Relaxed surfaces of Zn5SeS4 (R3m)

Miller indices refer to the conventional cell with roughly a = 3.8 Å, c = 47.0 Å. A slab's termination, or an adsorbate's site, needn't be the most stable one. Unless it was free, the lattice is the bulk crystal's, which may come from another functional.

A (11-20) slab (24 S, 6 Se and 30 Zn atoms), relaxed in r2SCAN+rVV10:
60
Lattice="6.6409 0 0 2.2136 15.6601 0 0 0 23.5254" pbc="T T F"
Se 6.69 2.469 6.574
S 4.431 5.706 6.861
S 2.209 8.771 6.893
S 6.638 11.852 6.894
S 4.425 14.931 6.88
Zn 4.692 3.509 7.276
Zn 0.241 0.245 7.407
Zn 2.45 6.605 7.448
Zn 6.879 9.692 7.471
Zn 4.666 12.774 7.464
Zn 1.007 3.281 8.651
Se 3.265 2.428 8.838
Zn 5.46 6.382 8.814
Zn 3.25 9.477 8.828
Zn 7.691 12.583 8.813
Zn 5.48 15.645 8.801
S 1.024 5.603 8.912
S 7.7 14.916 8.92
S 5.458 8.711 8.952
S 3.251 11.804 8.957
Se 6.603 2.438 10.714
Zn 4.349 3.309 10.835
S 4.352 5.632 10.774
Zn 2.132 6.371 10.849
S 2.145 8.709 10.778
S 6.593 11.817 10.775
S 4.392 14.912 10.777
Zn 6.577 9.481 10.867
Zn 4.381 12.578 10.866
Zn 8.813 15.657 10.851
Zn 1.028 3.309 12.69
Zn 5.452 6.371 12.676
S 5.465 8.709 12.748
Zn 3.257 9.481 12.658
S 3.272 11.817 12.75
Zn 7.702 12.578 12.66
S 7.713 14.912 12.748
Zn 5.493 15.657 12.674
Se 3.283 2.438 12.812
S 1.032 5.632 12.752
S 4.344 5.603 14.613
S 2.137 8.711 14.573
S 6.572 11.804 14.568
S 4.379 14.916 14.605
Se 6.585 2.428 14.688
Zn 2.14 6.382 14.712
Zn 6.571 9.477 14.698
Zn 4.371 12.583 14.712
Zn 8.8 15.645 14.725
Zn 4.328 3.281 14.874
Zn 3.561 0.245 16.119
Zn 5.771 6.605 16.077
Zn 3.559 9.692 16.054
Zn 7.987 12.774 16.061
Zn 1.371 3.509 16.25
S 5.529 8.771 16.633
S 3.318 11.852 16.631
S 7.745 14.931 16.645
S 1.111 5.706 16.664
Se 3.369 2.469 16.951

A (0 1 -1 20) slab (24 S, 6 Se and 30 Zn atoms), relaxed in r2SCAN+rVV10 with the first 20 atoms held:
60
Lattice="3.8341 0 0 0 27.1157 0 0 0 23.7113" pbc="T T F"
S 1.917 20.369 10.833
Zn 0 21.705 10.805
Zn 0 5.528 10.935
S 1.917 9.583 10.918
Zn 0 10.921 10.893
S 1.917 14.976 10.875
Zn 0 16.314 10.85
Se 1.917 25.824 10.879
Zn 0 0.142 10.988
S 1.917 4.19 10.961
Zn 1.917 18.994 12.723
S 0 6.872 12.835
Zn 1.917 8.21 12.811
S 0 12.265 12.793
Zn 1.917 13.603 12.768
S 0 17.658 12.751
Se 0 23.114 12.796
S 0 1.479 12.879
Zn 1.917 2.817 12.853
Zn 1.917 24.547 12.906
Se 1.917 4.192 6.792
S 1.917 20.274 6.93
S 1.917 25.715 6.916
S 1.917 9.494 7.003
S 1.917 14.881 6.972
Zn 0 5.346 7.489
Zn 0 10.553 7.538
Zn 0 15.938 7.505
Zn 0 21.332 7.461
Zn 0 26.774 7.469
Zn 1.917 24.424 8.823
Zn 1.917 2.996 8.911
Zn 1.917 13.639 8.926
Zn 1.917 19.028 8.879
S 0 23.081 8.921
Se 0 1.514 8.97
Zn 1.917 8.276 8.968
S 0 12.293 9.006
S 0 17.687 8.967
S 0 6.943 9.084
S 1.917 14.986 14.622
S 1.917 4.215 14.726
S 1.917 9.609 14.686
Zn 0 16.322 14.712
Zn 0 0.163 14.847
Zn 0 5.56 14.803
Zn 0 10.953 14.764
Se 1.917 20.348 14.767
S 1.917 25.934 14.772
Zn 0 21.826 14.895
Zn 1.917 13.284 16.134
Zn 1.917 2.493 16.215
Zn 1.917 7.887 16.175
Zn 1.917 24.184 16.231
Zn 1.917 18.553 16.313
S 0 6.837 16.729
S 0 12.235 16.688
S 0 1.444 16.77
S 0 23.138 16.789
Se 0 17.348 16.925

A (11-23) slab (24 S, 6 Se and 30 Zn atoms), relaxed in r2SCAN+rVV10 with the first 24 atoms held:
60
Lattice="6.6409 0 0 -1.1068 15.777 0 0 0 25.0609" pbc="T T F"
S 1.107 14.586 10.388
Zn 5.534 15.33 10.479
Se 0 1.974 10.776
Zn 4.427 2.884 10.887
S 4.427 5.182 11.169
Zn 2.214 5.929 11.26
S 2.214 8.239 11.543
Zn 0 8.986 11.634
S 0 11.296 11.917
Zn 4.427 12.043 12.008
S 4.427 14.353 12.291
Zn 2.214 15.097 12.382
Se 3.32 1.741 12.679
Zn 1.107 2.651 12.79
S 1.107 4.95 13.071
Zn 5.534 5.696 13.163
S 5.534 8.006 13.446
Zn 3.32 8.753 13.537
S 3.32 11.063 13.82
Zn 1.107 11.81 13.911
S 1.107 14.12 14.194
Zn 5.534 14.864 14.285
Se 0 1.508 14.581
Zn 4.427 2.418 14.693
Se 0.157 2.498 6.559
Zn 4.893 3.501 7.3
S 4.461 5.728 7.288
S 2.249 8.7 7.674
Zn 2.461 6.46 7.964
S 0.054 11.774 8.048
Zn 0.291 9.556 8.332
S 4.549 14.836 8.439
Zn 0.983 2.96 8.671
Zn 4.728 12.628 8.713
Se 3.342 2.271 8.79
Zn 2.59 15.722 9.021
S 1.077 5.302 9.338
Zn 5.54 6.105 9.262
Zn 3.305 9.177 9.649
S 5.51 8.422 9.699
Zn 1.099 12.282 10.026
S 3.295 11.482 10.069
S 4.399 4.716 14.957
Zn 2.172 5.439 15.093
S 2.188 7.774 15.329
Zn -0.034 8.491 15.469
S -0.004 10.847 15.731
Zn 4.381 11.506 15.811
S 4.281 13.882 16.009
Zn 2.074 14.91 16.195
Zn 1.42 2.44 16.253
Zn 5.83 5.489 16.531
Se 3.475 1.413 16.768
Zn 3.631 8.511 16.9
S 1.171 4.546 16.986
Zn 1.502 11.57 17.271
Zn -0.687 13.884 17.34
S 5.612 7.577 17.352
S 3.456 10.614 17.735
S 1.273 13.687 18.131
